Relaxed structures from a DFT study of interstitial H at the extrinsic stacking fault on (0001) in GaN (P63mc)

They can include metastable forms and reference structures, such as a clean host or a free molecule. Learned potentials proposed many of the starting structures, and made any amorphous part.

A guest at one site (Ga132HN132, charge +1), relaxed in r2SCAN:
265
Lattice="9.551 -5.5143 0 0 11.0286 0 0 0 28.5262" pbc="T T T"
Ga 3.132 -0.116 0.012
Ga 6.359 -0.003 0.012
Ga 9.549 -0.008 -0.002
Ga 1.584 2.782 0.003
Ga 8.014 2.762 0
Ga 3.176 5.534 0.009
Ga 6.408 5.586 0.001
Ga 1.585 8.245 -0.002
Ga 5.106 3.015 0.185
N 4.782 -2.752 1.945
N 7.971 -2.752 1.943
N 0.005 0.004 1.944
N 3.185 -0.002 1.943
N 1.611 2.76 1.937
N 7.967 2.76 1.948
N 0.008 5.514 1.946
N 6.373 5.524 1.949
N 1.595 8.273 1.946
N 6.371 0.006 1.955
N 4.803 2.784 2.01
N 3.19 5.521 1.954
Ga 6.378 -3.661 2.602
Ga 4.781 -0.919 2.604
Ga 7.969 -0.918 2.6
Ga 0.008 1.84 2.594
Ga 3.185 1.833 2.593
Ga 6.404 1.823 2.64
Ga 1.598 4.601 2.603
Ga 7.967 4.602 2.603
Ga 0.011 7.351 2.603
Ga 3.188 7.364 2.602
Ga 1.587 10.108 2.605
Ga 4.778 4.647 2.65
N 6.374 -3.67 4.544
N 1.596 -0.915 4.544
N 4.78 -0.915 4.544
N 7.965 -0.915 4.543
N 0.009 1.843 4.537
N 3.194 1.842 4.533
N 1.598 4.599 4.543
N 7.964 4.6 4.545
N 0.006 7.356 4.545
N 3.189 7.358 4.544
N 6.378 1.84 4.564
N 4.781 4.608 4.57
Ga 4.781 -2.753 5.197
Ga 7.968 -2.752 5.194
Ga 0.006 0.006 5.194
Ga 3.189 0.004 5.194
Ga 6.373 -0.003 5.203
Ga 1.599 2.76 5.193
Ga 4.781 2.761 5.201
Ga 7.971 2.764 5.205
Ga 0.004 5.517 5.196
Ga 3.182 5.525 5.206
Ga 6.38 5.525 5.206
Ga 1.597 8.276 5.197
N 4.779 -2.754 7.139
N 7.964 -2.754 7.137
N 0.003 0.004 7.137
N 3.187 0.004 7.136
N 6.37 0.002 7.142
N 1.596 2.76 7.135
N 4.778 2.76 7.14
N 7.964 2.762 7.144
N 0.003 5.517 7.138
N 3.185 5.519 7.144
N 6.372 5.519 7.145
N 1.595 8.275 7.139
Ga 6.371 -3.671 7.789
Ga 1.594 -0.915 7.786
Ga 4.777 -0.916 7.788
Ga 7.963 -0.917 7.788
Ga 0.004 1.842 7.786
Ga 3.186 1.841 7.788
Ga 6.371 1.841 7.788
Ga 1.593 4.597 7.788
Ga 4.778 4.599 7.789
Ga 7.964 4.6 7.791
Ga 0.004 7.355 7.789
Ga 3.186 7.357 7.79
N 6.368 -3.673 9.733
N 1.592 -0.917 9.731
N 4.775 -0.917 9.732
N 7.96 -0.917 9.732
N 0.001 1.84 9.731
N 3.184 1.84 9.732
N 6.368 1.84 9.732
N 1.592 4.597 9.732
N 4.776 4.598 9.733
N 7.96 4.598 9.734
N 0.001 7.354 9.733
N 3.184 7.355 9.733
Ga 4.775 -2.755 10.376
Ga 7.96 -2.755 10.376
Ga 0.001 0.003 10.376
Ga 3.183 0.002 10.376
Ga 6.367 0.002 10.375
Ga 1.592 2.759 10.376
Ga 4.775 2.759 10.375
Ga 7.959 2.759 10.376
Ga 0 5.516 10.376
Ga 3.183 5.516 10.375
Ga 6.367 5.517 10.376
Ga 1.592 8.274 10.376
N 9.549 -5.513 12.324
N 4.773 -2.756 12.325
N 7.957 -2.756 12.324
N 3.181 0.001 12.324
N 6.364 0.001 12.324
N 9.548 0.001 12.325
N 1.589 2.758 12.325
N 4.772 2.758 12.324
N 7.956 2.758 12.324
N 3.181 5.515 12.324
N 6.364 5.515 12.324
N 1.589 8.273 12.324
Ga 6.364 -1.838 12.967
Ga 9.548 -1.837 12.967
Ga 1.589 0.92 12.967
Ga 4.772 0.92 12.967
Ga 7.956 0.92 12.966
Ga 3.18 3.677 12.967
Ga 6.364 3.677 12.966
Ga 9.548 3.677 12.967
Ga 1.588 6.434 12.966
Ga 4.772 6.434 12.966
Ga 7.956 6.434 12.966
Ga 3.18 9.191 12.967
N 6.361 -1.839 14.918
N 9.545 -1.839 14.918
N 1.586 0.919 14.919
N 4.769 0.918 14.919
N 7.953 0.919 14.918
N 3.178 3.676 14.919
N 6.361 3.675 14.918
N 9.545 3.676 14.918
N 1.586 6.433 14.918
N 4.769 6.432 14.918
N 7.953 6.433 14.918
N 3.178 9.19 14.918
Ga 9.545 -3.677 15.557
Ga 4.769 -0.92 15.557
Ga 7.953 -0.92 15.556
Ga 3.177 1.837 15.558
Ga 6.361 1.838 15.557
Ga 9.544 1.837 15.556
Ga 1.585 4.595 15.557
Ga 4.769 4.594 15.557
Ga 7.952 4.594 15.557
Ga 3.177 7.351 15.556
Ga 6.361 7.351 15.557
Ga 1.586 10.109 15.557
N 9.542 -3.678 17.512
N 4.767 -0.921 17.512
N 7.95 -0.921 17.511
N 3.175 1.836 17.513
N 6.358 1.837 17.512
N 9.541 1.836 17.511
N 1.583 4.594 17.512
N 4.767 4.593 17.512
N 7.949 4.593 17.511
N 6.358 7.35 17.511
N 3.175 7.35 17.511
N 1.583 10.107 17.512
Ga 7.949 -2.759 18.147
Ga 3.174 -0.002 18.149
Ga 6.358 -0.001 18.148
Ga 9.541 -0.002 18.148
Ga 1.582 2.755 18.148
Ga 4.766 2.755 18.15
Ga 7.949 2.755 18.149
Ga 3.175 5.512 18.148
Ga 6.358 5.512 18.149
Ga 9.54 5.512 18.146
Ga 1.582 8.268 18.147
Ga 4.766 8.269 18.147
N 7.945 -2.759 20.103
N 3.172 -0.004 20.105
N 6.357 -0.002 20.104
N 9.537 -0.003 20.103
N 1.579 2.754 20.105
N 4.764 2.754 20.107
N 7.946 2.754 20.105
N 3.174 5.511 20.103
N 6.355 5.511 20.105
N 9.537 5.51 20.1
N 1.579 8.265 20.102
N 4.764 8.267 20.102
Ga 9.535 -3.681 20.729
Ga 4.767 -0.924 20.73
Ga 7.947 -0.922 20.736
Ga 3.171 1.834 20.734
Ga 6.356 1.835 20.737
Ga 9.538 1.834 20.736
Ga 1.58 4.596 20.73
Ga 4.764 4.593 20.736
Ga 7.946 4.591 20.736
Ga 3.172 7.349 20.735
Ga 6.355 7.349 20.736
Ga 1.576 10.103 20.728
N 9.529 -3.683 22.685
N 4.769 -0.927 22.687
N 7.944 -0.922 22.696
N 3.166 1.831 22.697
N 6.352 1.835 22.699
N 9.534 1.833 22.694
N 1.578 4.599 22.687
N 4.762 4.591 22.698
N 7.944 4.591 22.696
N 3.171 7.348 22.693
N 6.353 7.347 22.695
N 1.57 10.099 22.684
Ga 7.943 -2.76 23.324
Ga 3.167 -0.023 23.295
Ga 6.353 -0.003 23.327
Ga 9.535 -0.003 23.324
Ga 1.562 2.761 23.296
Ga 4.761 2.754 23.319
Ga 7.946 2.755 23.327
Ga 3.17 5.512 23.324
Ga 6.355 5.511 23.326
Ga 9.536 5.51 23.321
Ga 1.577 8.263 23.321
Ga 4.762 8.266 23.324
N 3.161 -0.037 25.25
N 7.943 -2.756 25.284
N 6.351 0.004 25.294
N 9.537 -0.006 25.284
N 4.74 2.745 25.296
N 1.548 2.767 25.253
N 7.941 2.755 25.292
N 3.174 5.51 25.287
N 6.353 5.509 25.288
N 9.537 5.512 25.283
N 1.576 8.257 25.279
N 4.762 8.268 25.284
Ga 3.112 1.806 25.782
Ga 9.528 -3.678 25.914
Ga 4.76 -0.924 25.913
Ga 7.945 -0.919 25.92
Ga 6.348 1.842 25.911
Ga 9.538 1.829 25.912
Ga 1.58 4.597 25.912
Ga 4.762 4.591 25.908
Ga 7.947 4.595 25.919
Ga 3.172 7.35 25.918
Ga 6.355 7.354 25.912
Ga 1.569 10.089 25.908
N 3.059 1.695 27.769
H 4.075 1.779 27.776
N 6.38 -3.644 27.87
N 4.766 -0.912 27.876
N 7.951 -0.905 27.878
N 0.017 1.844 27.875
N 6.364 1.855 27.89
N 1.605 4.595 27.873
N 7.955 4.6 27.881
N 4.792 4.654 27.878
N 0.003 7.332 27.87
N 3.187 7.355 27.877
N 1.552 10.066 27.866
Ga 9.55 -5.511 28.522
Ga 4.779 -2.755 28.523
Ga 7.973 -2.739 28.521

A guest at one site (Ga132HN132, charge +1), relaxed in r2SCAN:
265
Lattice="9.551 -5.5143 0 0 11.0286 0 0 0 28.5262" pbc="T T T"
N 7.961 -2.761 1.947
N 3.185 -0.003 1.949
N 6.369 -0.004 1.947
N 1.593 2.754 1.949
N 4.777 2.754 1.947
N 7.961 2.754 1.947
N 0.002 5.511 1.947
N 3.185 5.511 1.947
N 6.369 5.511 1.947
N 1.593 8.269 1.948
N 4.777 8.268 1.947
N 0.002 11.025 1.949
Ga 4.778 -0.923 2.581
Ga 7.961 -0.923 2.579
Ga 0.002 1.835 2.582
Ga 3.185 1.835 2.582
Ga 6.369 1.835 2.579
Ga 1.593 4.592 2.581
Ga 4.777 4.592 2.579
Ga 7.96 4.592 2.581
Ga 0.002 7.349 2.58
Ga 3.185 7.349 2.58
Ga 6.369 7.349 2.579
Ga 1.593 10.106 2.582
N 4.778 -0.926 4.537
N 7.962 -0.925 4.534
N 0.001 1.832 4.538
N 3.186 1.832 4.538
N 6.368 1.832 4.533
N 1.594 4.59 4.537
N 4.776 4.589 4.534
N 7.96 4.588 4.537
N 0.002 7.346 4.534
N 3.185 7.346 4.534
N 6.37 7.346 4.533
N 1.594 10.103 4.538
Ga 7.959 -2.762 5.166
Ga 3.187 -0.007 5.165
Ga 6.371 -0.006 5.164
Ga 7.961 2.748 5.164
Ga 1.593 2.752 5.165
Ga 4.779 2.752 5.166
Ga 0.001 5.508 5.166
Ga 3.186 5.508 5.166
Ga 6.367 5.509 5.164
Ga 1.593 8.262 5.166
Ga 4.777 8.262 5.164
Ga 0 11.021 5.165
N 7.958 -2.764 7.124
N 3.189 -0.011 7.126
N 6.374 -0.008 7.12
N 4.78 2.75 7.124
N 7.959 2.742 7.121
N 1.593 2.751 7.126
N 0 5.507 7.124
N 3.187 5.507 7.124
N 6.364 5.506 7.12
N 9.549 5.503 7.126
N 1.593 8.259 7.124
N 4.779 8.256 7.121
Ga 9.549 -3.683 7.742
Ga 4.79 -0.936 7.737
Ga 3.189 1.832 7.742
Ga 1.594 4.596 7.745
Ga 7.948 4.578 7.737
Ga 1.594 10.096 7.74
Ga 7.963 -0.927 7.758
Ga 6.368 1.826 7.756
Ga 4.775 4.587 7.758
Ga 0 7.343 7.757
Ga 3.187 7.343 7.757
Ga 6.37 7.341 7.756
N 4.804 -0.947 9.695
N 7.965 -0.93 9.718
N 0 1.826 9.709
N 3.187 1.826 9.709
N 6.365 1.822 9.716
N 1.594 4.603 9.708
N 4.773 4.584 9.718
N 7.934 4.568 9.695
N 0 7.343 9.717
N 3.187 7.343 9.717
N 6.373 7.336 9.716
N 1.593 10.098 9.707
Ga 7.957 -2.766 10.35
Ga 3.226 -0.034 10.268
Ga 4.781 2.748 10.35
Ga 7.954 2.737 10.35
Ga 1.593 2.777 10.287
Ga 9.512 5.48 10.268
Ga 1.593 8.256 10.347
Ga 4.784 8.251 10.35
Ga 6.377 -0.012 10.353
Ga 9.549 -0.006 10.355
Ga 3.189 5.508 10.355
Ga 6.361 5.502 10.353
N 7.959 -2.767 12.31
N 3.222 -0.036 12.262
N 6.365 -0.009 12.314
N 1.593 2.74 12.294
N 4.778 2.748 12.31
N 7.958 2.743 12.308
N 0.004 5.496 12.315
N 3.183 5.496 12.315
N 6.373 5.505 12.314
N 9.516 5.478 12.262
N 1.593 8.258 12.307
N 4.78 8.258 12.308
Ga 1.593 0.853 12.454
Ga 6.365 -1.845 12.958
Ga 9.537 -1.85 12.963
Ga 4.788 0.923 12.962
Ga 7.96 0.907 12.957
Ga 3.201 3.664 12.963
Ga 6.373 3.669 12.958
Ga 1.593 6.418 12.958
Ga 4.777 6.421 12.957
Ga 7.95 6.437 12.962
Ga -0.001 9.158 12.95
Ga 3.188 9.158 12.95
H 1.594 1.406 14.228
N 7.962 -4.588 14.916
N 3.184 -1.825 14.9
N 6.367 -1.832 14.91
N 4.775 0.926 14.916
N 7.963 0.926 14.909
N -0.001 3.677 14.917
N 3.188 3.677 14.917
N 6.371 3.682 14.91
N 1.593 6.436 14.91
N 4.775 6.44 14.909
N 0.003 9.203 14.9
N 1.593 0.989 15.155
Ga 6.358 -3.667 15.564
Ga 4.778 -0.914 15.565
Ga 7.953 -0.905 15.564
Ga 6.38 1.847 15.564
Ga 1.593 4.601 15.568
Ga 4.785 4.609 15.564
Ga 7.96 4.6 15.565
Ga 0.003 7.356 15.56
Ga 3.183 7.356 15.56
Ga 1.593 10.085 15.565
Ga 9.469 -3.625 15.661
Ga 3.269 1.89 15.661
N 6.367 -3.664 17.511
N 1.593 -0.902 17.505
N 4.775 -0.909 17.51
N 7.958 -0.907 17.512
N 6.371 1.85 17.511
N 1.593 4.602 17.513
N 4.78 4.607 17.512
N 7.963 4.605 17.51
N 0.003 7.363 17.505
N 3.183 7.363 17.505
N 9.533 -3.655 17.573
N 3.205 1.86 17.573
Ga 9.549 -5.509 18.178
Ga 4.773 -2.748 18.164
Ga 7.939 -2.734 18.195
Ga 3.189 0.006 18.178
Ga 6.367 0.013 18.166
Ga 1.593 2.775 18.189
Ga 4.799 2.78 18.195
Ga 7.964 2.766 18.164
Ga 0 5.525 18.164
Ga 3.186 5.525 18.164
Ga 6.371 5.528 18.166
Ga 1.593 8.282 18.163
N 4.776 -2.748 20.107
N 7.953 -2.744 20.128
N 0.002 0.007 20.117
N 3.185 0.007 20.117
N 6.368 0.01 20.109
N 1.593 2.768 20.125
N 4.784 2.771 20.128
N 7.962 2.766 20.107
N 0.001 5.523 20.108
N 3.186 5.523 20.108
N 6.37 5.525 20.109
N 1.593 8.281 20.105
Ga 6.364 -3.668 20.764
Ga 9.55 -3.667 20.763
Ga 1.593 -0.912 20.763
Ga 4.778 -0.912 20.76
Ga 7.96 -0.905 20.764
Ga 3.188 1.847 20.763
Ga 6.374 1.846 20.764
Ga 1.593 4.608 20.762
Ga 4.778 4.61 20.764
Ga 7.96 4.602 20.76
Ga 0.003 7.362 20.756
Ga 3.184 7.362 20.756
N 6.367 -3.671 22.707
N 1.593 -0.913 22.706
N 4.778 -0.913 22.704
N 7.961 -0.911 22.707
N 0.001 1.844 22.706
N 3.186 1.844 22.706
N 6.371 1.844 22.707
N 1.593 4.603 22.705
N 4.777 4.604 22.707
N 7.96 4.601 22.704
N 0.002 7.359 22.701
N 3.185 7.359 22.701
Ga 4.776 -2.751 23.349
Ga 7.96 -2.751 23.348
Ga 0.001 0.006 23.349
Ga 3.186 0.006 23.349
Ga 1.593 2.763 23.348
Ga 4.778 2.764 23.348
Ga 7.962 2.763 23.349
Ga 0.002 5.522 23.349
Ga 3.185 5.522 23.349
Ga 1.593 8.277 23.348
Ga 6.369 0.006 23.351
Ga 6.369 5.52 23.351
N 4.776 -2.754 25.295
N 7.961 -2.754 25.295
N 0.002 0.003 25.295
N 3.185 0.003 25.295
N 6.368 0.003 25.296
N 1.593 2.76 25.295
N 4.777 2.761 25.295
N 7.961 2.76 25.295
N 0.002 5.518 25.295
N 3.185 5.518 25.295
N 6.369 5.517 25.296
N 1.593 8.274 25.295
Ga 6.369 -3.673 25.935
Ga 1.593 -0.916 25.935
Ga 4.777 -0.916 25.936
Ga 7.961 -0.916 25.935
Ga 0.002 1.841 25.935
Ga 3.185 1.841 25.935
Ga 6.369 1.841 25.935
Ga 1.593 4.598 25.935
Ga 4.777 4.598 25.935
Ga 7.961 4.598 25.936
Ga 0.002 7.355 25.936
Ga 3.185 7.355 25.936
N 6.369 -3.676 27.885
N 1.593 -0.919 27.885
N 4.777 -0.919 27.885
N 7.961 -0.919 27.885
N 0.002 1.838 27.885
N 3.185 1.838 27.885
N 6.369 1.838 27.885
N 1.593 4.595 27.885
N 4.777 4.595 27.885
N 7.961 4.595 27.885
N 0.002 7.353 27.885
N 3.185 7.353 27.885
Ga 4.777 -2.757 28.521
Ga 7.961 -2.758 28.521
Ga 0.002 0 28.522
Ga 3.185 0 28.522
Ga 6.369 0 28.521
Ga 1.593 2.757 28.522
Ga 4.777 2.757 28.521
Ga 7.961 2.757 28.521
Ga 0.002 5.514 28.521
Ga 3.185 5.514 28.521
Ga 6.369 5.514 28.521
Ga 1.593 8.272 28.522

A guest at one site (Ga132HN132, charge +1), relaxed in r2SCAN:
265
Lattice="9.551 -5.5143 0 0 11.0286 0 0 0 28.5262" pbc="T T T"
N 9.43 -5.37 1.834
H 0.895 0.06 1.842
N 7.924 -2.713 1.932
N 6.374 0.02 1.935
N 4.772 2.744 1.944
N 1.587 2.751 1.941
N 7.976 2.758 1.938
N 0.008 5.512 1.942
N 3.2 5.482 1.935
N 6.388 5.509 1.94
N 1.613 8.213 1.944
N 4.775 8.267 1.947
N 3.185 -0.017 1.955
Ga 6.371 -3.679 2.588
Ga 9.504 -3.559 2.603
Ga 4.835 -0.924 2.591
Ga 7.957 -0.892 2.589
Ga 3.179 1.841 2.604
Ga 6.37 1.847 2.589
Ga 9.547 1.819 2.601
Ga 1.6 4.593 2.588
Ga 4.793 4.578 2.586
Ga 7.956 4.571 2.594
Ga 3.228 7.281 2.592
Ga 1.927 9.852 2.777
N 6.376 -3.68 4.536
N 4.787 -0.922 4.539
N 7.967 -0.92 4.538
N 0.005 1.841 4.534
N 3.191 1.833 4.547
N 6.379 1.839 4.538
N 1.603 4.591 4.537
N 4.791 4.59 4.535
N 7.983 4.593 4.528
N 0.01 7.346 4.546
N 3.194 7.343 4.541
N 1.624 10.084 4.602
Ga 4.788 -2.763 5.195
Ga 7.959 -2.755 5.196
Ga 0.006 0.006 5.185
Ga 3.225 0.015 5.231
Ga 6.383 0.002 5.195
Ga 1.601 2.757 5.195
Ga 4.789 2.757 5.192
Ga 7.97 2.752 5.194
Ga 0.009 5.503 5.193
Ga 3.198 5.5 5.194
Ga 6.38 5.513 5.186
Ga 1.598 8.221 5.242
N 4.785 -2.761 7.137
N 7.968 -2.761 7.136
N 0.015 -0.004 7.125
N 6.377 -0.003 7.136
N 1.601 2.753 7.136
N 4.785 2.753 7.135
N 7.97 2.754 7.135
N 0.009 5.509 7.136
N 3.195 5.509 7.136
N 6.381 5.51 7.129
N 3.198 -0.002 7.156
N 1.602 8.259 7.162
Ga 6.377 -3.682 7.786
Ga 1.601 -0.923 7.793
Ga 4.792 -0.926 7.796
Ga 7.969 -0.923 7.788
Ga 0.01 1.835 7.786
Ga 3.194 1.841 7.795
Ga 6.376 1.836 7.788
Ga 1.601 4.592 7.788
Ga 4.789 4.591 7.786
Ga 7.971 4.593 7.784
Ga 0.002 7.343 7.798
Ga 3.2 7.342 7.798
N 6.375 -3.68 9.729
N 1.599 -0.922 9.733
N 4.785 -0.923 9.736
N 7.967 -0.922 9.731
N 0.007 1.835 9.728
N 3.191 1.837 9.735
N 6.375 1.836 9.73
N 1.599 4.593 9.731
N 4.784 4.593 9.729
N 7.968 4.593 9.727
N 0.005 7.348 9.737
N 3.193 7.348 9.737
Ga 4.785 -2.761 10.381
Ga 7.966 -2.76 10.376
Ga 0.007 -0.002 10.378
Ga 3.191 -0.002 10.379
Ga 6.376 -0.002 10.379
Ga 1.598 2.755 10.378
Ga 4.784 2.756 10.379
Ga 7.965 2.756 10.379
Ga 0.007 5.51 10.38
Ga 3.192 5.509 10.379
Ga 6.375 5.511 10.376
Ga 1.599 8.268 10.379
N 4.781 -2.759 12.326
N 7.964 -2.759 12.323
N 0.004 -0.001 12.324
N 3.188 -0.002 12.325
N 6.373 -0.001 12.325
N 1.596 2.755 12.324
N 4.78 2.756 12.324
N 7.963 2.757 12.324
N 0.005 5.512 12.325
N 3.188 5.512 12.325
N 6.372 5.513 12.323
N 1.596 8.27 12.325
Ga 7.963 -4.597 12.97
Ga 3.188 -1.84 12.97
Ga 6.372 -1.839 12.97
Ga 1.596 0.917 12.97
Ga 4.78 0.918 12.97
Ga 7.964 0.918 12.97
Ga 0.004 3.674 12.97
Ga 3.188 3.674 12.97
Ga 6.371 3.675 12.97
Ga 1.596 6.432 12.97
Ga 4.78 6.431 12.97
Ga 0.004 9.189 12.97
N 7.96 -4.595 14.919
N 3.185 -1.838 14.919
N 6.369 -1.838 14.919
N 1.593 0.919 14.919
N 4.777 0.919 14.919
N 7.961 0.919 14.919
N 0.001 3.676 14.919
N 3.185 3.676 14.919
N 6.369 3.676 14.919
N 1.593 6.433 14.919
N 4.777 6.433 14.919
N 0.001 9.19 14.919
Ga 6.368 -3.676 15.561
Ga 1.593 -0.919 15.561
Ga 4.777 -0.919 15.561
Ga 7.96 -0.919 15.561
Ga 0.001 1.838 15.561
Ga 3.185 1.838 15.561
Ga 6.368 1.838 15.561
Ga 1.593 4.595 15.561
Ga 4.776 4.595 15.561
Ga 7.96 4.595 15.561
Ga 0.001 7.353 15.561
Ga 3.185 7.352 15.561
N 6.366 -3.675 17.513
N 9.549 -3.675 17.513
N 1.59 -0.918 17.513
N 4.774 -0.918 17.512
N 7.957 -0.918 17.513
N 3.182 1.839 17.513
N 6.366 1.839 17.512
N 9.549 1.84 17.513
N 1.59 4.596 17.512
N 4.774 4.596 17.512
N 7.958 4.596 17.513
N 3.182 7.354 17.512
Ga 9.549 -5.513 18.153
Ga 4.773 -2.756 18.152
Ga 7.957 -2.756 18.153
Ga 3.181 0.001 18.153
Ga 6.365 0.001 18.152
Ga 9.549 0.001 18.152
Ga 1.59 2.758 18.153
Ga 4.773 2.758 18.152
Ga 7.957 2.758 18.153
Ga 3.181 5.516 18.152
Ga 6.365 5.515 18.153
Ga 1.59 8.273 18.153
N 9.546 -5.512 20.107
N 4.77 -2.754 20.105
N 7.954 -2.754 20.105
N 3.179 0.002 20.106
N 6.362 0.002 20.105
N 9.546 0.003 20.104
N 1.587 2.76 20.106
N 4.77 2.759 20.104
N 7.954 2.759 20.106
N 3.179 5.517 20.105
N 6.362 5.516 20.105
N 1.587 8.274 20.106
Ga 6.361 -3.673 20.737
Ga 9.546 -3.673 20.739
Ga 1.587 -0.917 20.741
Ga 4.77 -0.917 20.74
Ga 7.954 -0.915 20.738
Ga 3.179 1.84 20.739
Ga 6.361 1.84 20.739
Ga 9.547 1.841 20.739
Ga 1.587 4.599 20.738
Ga 4.769 4.597 20.738
Ga 7.954 4.598 20.739
Ga 3.179 7.355 20.74
N 6.357 -3.671 22.691
N 9.543 -3.671 22.696
N 1.584 -0.915 22.698
N 4.767 -0.915 22.696
N 7.951 -0.912 22.693
N 3.177 1.84 22.695
N 6.358 1.841 22.694
N 9.545 1.841 22.694
N 1.585 4.6 22.694
N 4.765 4.598 22.694
N 7.951 4.599 22.696
N 3.176 7.356 22.696
Ga 9.543 -5.51 23.325
Ga 4.767 -2.753 23.328
Ga 7.947 -2.75 23.319
Ga 3.176 0.004 23.329
Ga 6.358 0.004 23.327
Ga 9.544 0.004 23.326
Ga 1.588 2.763 23.322
Ga 4.767 2.761 23.327
Ga 7.951 2.757 23.321
Ga 3.176 5.518 23.327
Ga 6.355 5.52 23.32
Ga 1.584 8.275 23.328
N 9.537 -5.507 25.289
N 4.765 -2.752 25.287
N 7.941 -2.746 25.275
N 3.173 0.004 25.29
N 6.354 0.005 25.286
N 9.542 0.005 25.284
N 1.589 2.766 25.279
N 4.764 2.761 25.287
N 7.949 2.754 25.278
N 3.174 5.52 25.286
N 6.35 5.521 25.276
N 1.583 8.276 25.289
Ga 9.539 -3.652 25.887
Ga 4.766 -0.916 25.918
Ga 7.948 -0.91 25.912
Ga 3.174 1.842 25.919
Ga 6.356 1.842 25.915
Ga 9.542 1.841 25.915
Ga 1.583 4.602 25.915
Ga 4.764 4.599 25.915
Ga 7.934 4.592 25.887
Ga 3.176 7.356 25.917
Ga 6.357 7.357 25.913
Ga 1.582 10.113 25.91
N 9.533 -3.639 27.841
N 7.92 4.586 27.845
N 4.762 -0.916 27.883
N 7.948 -0.904 27.87
N 3.171 1.835 27.885
N 6.357 1.844 27.875
N 9.546 1.843 27.879
N 1.583 4.599 27.875
N 4.763 4.595 27.875
N 3.174 7.358 27.88
N 6.358 7.355 27.874
N 1.561 10.122 27.887
Ga 9.484 5.547 28.374
Ga 7.94 -2.736 28.499
Ga 3.169 -0.003 28.502
Ga 6.358 0.01 28.503
Ga 9.544 0.003 28.51
Ga 1.581 2.763 28.504
Ga 4.766 2.758 28.512
Ga 7.951 2.756 28.503
Ga 3.175 5.513 28.503
Ga 6.349 5.517 28.506
Ga 1.582 8.276 28.499
Ga 4.768 8.272 28.51
